Relaxed surfaces of Cu2ZnSnTe2Se2 (C2)

Miller indices refer to the conventional cell with roughly a = 13.3 Å, b = 6.0 Å, c = 6.0 Å, beta = 116.5°. A slab's termination, or an adsorbate's site, needn't be the most stable one. Unless it was free, the lattice is the bulk crystal's, which may come from another functional.

A (100) slab with O added as an adsorbate (4 Cu, 1 O, 4 Se, 2 Sn, 4 Te and 2 Zn atoms), relaxed in r2SCAN+rVV10 with the first 11 atoms held:
17
Lattice="5.8685 0 0 0 5.8818 0 0 0 26.0411" pbc="T T F"
Te 4.313 1.649 7.095
Cu 0.107 5.799 7.095
Se 1.628 4.175 7.297
Zn 5.851 3.052 8.787
Sn 2.932 5.816 8.826
Se 4.482 4.405 10.38
Te 1.388 1.557 10.473
Cu 3.09 2.983 11.73
Cu 5.693 0.042 11.811
Te 1.527 4.498 13.068
Se 4.301 1.464 13.161
Zn 2.808 0.216 14.733
Sn 5.851 2.845 14.716
O 3.977 5.813 16.213
Se 1.157 1.208 16.275
Cu 2.98 2.533 16.571
Te 4.72 4.194 16.91

A (100) slab with S added as an adsorbate (4 Cu, 1 S, 4 Se, 2 Sn, 4 Te and 2 Zn atoms), relaxed in r2SCAN+rVV10 with the first 11 atoms held:
17
Lattice="5.8685 0 0 0 5.8818 0 0 0 26.0411" pbc="T T F"
Te 4.313 1.649 7.095
Cu 0.107 5.799 7.095
Se 1.628 4.175 7.297
Zn 5.851 3.052 8.787
Sn 2.932 5.816 8.826
Se 4.482 4.405 10.38
Te 1.388 1.557 10.473
Cu 3.09 2.983 11.73
Cu 5.693 0.042 11.811
Te 1.527 4.498 13.068
Se 4.301 1.464 13.161
Zn 2.921 0.129 14.711
Sn 5.841 2.872 14.737
Se 1.414 1.337 16.219
Te 4.681 4.917 16.404
Cu 2.556 3.029 17.123
S 3.437 4.431 18.39

A (100) slab with S added as an adsorbate (4 Cu, 1 S, 4 Se, 2 Sn, 4 Te and 2 Zn atoms), relaxed in r2SCAN+rVV10 with the first 11 atoms held:
17
Lattice="5.8685 0 0 0 5.8818 0 0 0 26.0411" pbc="T T F"
Te 4.313 1.649 7.095
Cu 0.107 5.799 7.095
Se 1.628 4.175 7.297
Zn 5.851 3.052 8.787
Sn 2.932 5.816 8.826
Se 4.482 4.405 10.38
Te 1.388 1.557 10.473
Cu 3.09 2.983 11.73
Cu 5.693 0.042 11.811
Te 1.527 4.498 13.068
Se 4.301 1.464 13.161
Zn 3.019 0.067 14.72
Sn 0.102 2.728 14.706
Se 1.591 1.349 16.181
Cu 1.859 3.664 16.914
S 5.488 3.497 16.998
Te 3.758 5.211 17.118

A (100) slab (4 Cu, 4 Se, 2 Sn, 4 Te and 2 Zn atoms), relaxed in r2SCAN+rVV10 with the first 11 atoms held:
16
Lattice="5.8685 0 0 0 5.8818 0 0 0 26.0411" pbc="T T F"
Te 4.313 1.649 7.095
Cu 0.107 5.799 7.095
Se 1.628 4.175 7.297
Zn 5.851 3.052 8.787
Sn 2.932 5.816 8.826
Se 4.482 4.405 10.38
Te 1.388 1.557 10.473
Cu 3.09 2.983 11.73
Cu 5.693 0.042 11.811
Te 1.527 4.498 13.068
Se 4.301 1.464 13.161
Sn 5.851 2.876 14.712
Zn 2.932 0.106 14.752
Se 1.294 1.241 16.241
Cu 2.82 2.861 16.448
Te 4.476 4.599 16.446

A (100) slab (4 Cu, 4 Se, 2 Sn, 4 Te and 2 Zn atoms), relaxed in HSE06+D4 with the first 11 atoms held:
16
Lattice="5.8685 0 0 0 5.8818 0 0 0 26.0411" pbc="T T F"
Te 4.313 1.649 7.095
Cu 0.107 5.799 7.095
Se 1.628 4.175 7.297
Zn 5.851 3.052 8.787
Sn 2.932 5.816 8.826
Se 4.482 4.405 10.38
Te 1.388 1.557 10.473
Cu 3.09 2.983 11.73
Cu 5.693 0.042 11.811
Te 1.527 4.498 13.068
Se 4.301 1.464 13.161
Zn 2.923 0.121 14.741
Sn 5.84 2.888 14.66
Se 1.257 1.273 16.192
Te 4.508 4.601 16.39
Cu 2.8 2.895 16.45

A (100) slab with O added as an adsorbate (4 Cu, 1 O, 4 Se, 2 Sn, 4 Te and 2 Zn atoms), relaxed in HSE06+D4 with the first 11 atoms held:
17
Lattice="5.8685 0 0 0 5.8818 0 0 0 26.0411" pbc="T T F"
Te 4.313 1.649 7.095
Cu 0.107 5.799 7.095
Se 1.628 4.175 7.297
Zn 5.851 3.052 8.787
Sn 2.932 5.816 8.826
Se 4.482 4.405 10.38
Te 1.388 1.557 10.473
Cu 3.09 2.983 11.73
Cu 5.693 0.042 11.811
Te 1.527 4.498 13.068
Se 4.301 1.464 13.161
Zn 2.814 0.208 14.73
Sn 0 2.835 14.654
Se 1.146 1.228 16.236
O 3.987 5.776 16.194
Cu 2.969 2.55 16.59
Te 4.778 4.179 16.837
